Relaxed surfaces of SmCo2P2 (I4/mmm)

Miller indices refer to the conventional cell with roughly a = 3.9 Å, c = 9.5 Å. A slab's termination, or an adsorbate's site, needn't be the most stable one. Unless it was free, the lattice is the bulk crystal's, which may come from another functional.

A (001) slab (8 Co, 8 P and 4 Sm atoms, net moment 5.3 μB), relaxed in RPBE:
20
Lattice="3.9035 0 0 0 7.807 0 0 0 25.1392" pbc="T T F"
Sm 0 0 7.949
P 1.952 1.909 8.935
P 1.952 5.898 8.935
Co 0 1.957 10.113
Co 1.952 3.903 10.058
Co 0 5.85 10.113
Co 1.952 0 10.22
P 0 3.903 11.202
P 0 0 11.277
Sm 1.952 1.976 12.57
Sm 1.952 5.831 12.57
P 0 0 13.862
P 0 3.903 13.937
Co 1.952 0 14.92
Co 0 1.957 15.026
Co 0 5.85 15.026
Co 1.952 3.903 15.081
P 1.952 1.909 16.204
P 1.952 5.898 16.204
Sm 0 0 17.19

A (001) slab with C added as an adsorbate (1 C, 16 Co, 16 P and 8 Sm atoms, net moment 10.3 μB), relaxed in RPBE with the first 26 atoms held:
41
Lattice="7.807 0 0 0 7.807 0 0 0 25.1392" pbc="T T F"
Sm 0 0 6.699
Sm 3.903 0 6.699
P 1.952 1.909 7.685
P 5.855 1.909 7.685
P 1.952 5.898 7.685
P 5.855 5.898 7.685
Co 1.952 3.903 8.808
Co 5.855 3.903 8.808
Co 0 1.957 8.863
Co 3.903 1.957 8.863
Co 0 5.85 8.863
Co 3.903 5.85 8.863
Co 1.952 0 8.97
Co 5.855 0 8.97
P 0 0 10.027
P 3.903 0 10.027
P 0 3.903 9.952
P 3.903 3.903 9.952
Sm 1.952 1.976 11.32
Sm 5.855 1.976 11.32
Sm 1.952 5.831 11.32
Sm 5.855 5.831 11.32
P 0 0 12.612
P 3.903 0 12.612
P 0 3.903 12.687
P 3.903 3.903 12.687
Co 1.952 0.003 13.66
Co 5.855 7.789 13.66
Co -0.001 1.948 13.752
Co 3.904 1.948 13.752
Co 1.952 3.897 13.823
Co 5.855 3.885 13.828
Co 0.009 5.852 13.772
Co 3.895 5.852 13.772
P 5.855 1.881 14.941
P 1.952 5.872 14.932
P 5.855 5.891 14.934
P 1.952 1.963 14.975
Sm 0.029 0.033 16.064
Sm 3.875 0.033 16.064
C 1.952 1.321 16.577

A (001) slab with CH3 added as an adsorbate (1 C, 16 Co, 3 H, 16 P and 8 Sm atoms, net moment 10.6 μB), relaxed in RPBE with the first 26 atoms held:
44
Lattice="7.807 0 0 0 7.807 0 0 0 25.1392" pbc="T T F"
Sm 0 0 6.699
Sm 3.903 0 6.699
P 1.952 1.909 7.685
P 5.855 1.909 7.685
P 1.952 5.898 7.685
P 5.855 5.898 7.685
Co 1.952 3.903 8.808
Co 5.855 3.903 8.808
Co 0 1.957 8.863
Co 3.903 1.957 8.863
Co 0 5.85 8.863
Co 3.903 5.85 8.863
Co 1.952 0 8.97
Co 5.855 0 8.97
P 0 0 10.027
P 3.903 0 10.027
P 0 3.903 9.952
P 3.903 3.903 9.952
Sm 1.952 1.976 11.32
Sm 5.855 1.976 11.32
Sm 1.952 5.831 11.32
Sm 5.855 5.831 11.32
P 0 0 12.612
P 3.903 0 12.612
P 0 3.903 12.687
P 3.903 3.903 12.687
Co 1.951 0 13.667
Co 5.856 0 13.674
Co 3.925 1.955 13.774
Co 7.785 1.956 13.773
Co 1.951 3.904 13.793
Co 3.924 5.852 13.774
Co 7.786 5.852 13.773
Co 5.855 3.904 13.86
P 1.951 1.932 14.871
P 1.951 5.876 14.873
P 5.855 1.873 14.984
P 5.855 5.935 14.984
Sm 0.147 0 16.066
Sm 3.755 0 16.061
C 1.896 0.01 18.072
H 1.397 0.914 18.482
H 1.36 6.939 18.492
H 2.855 7.798 18.636
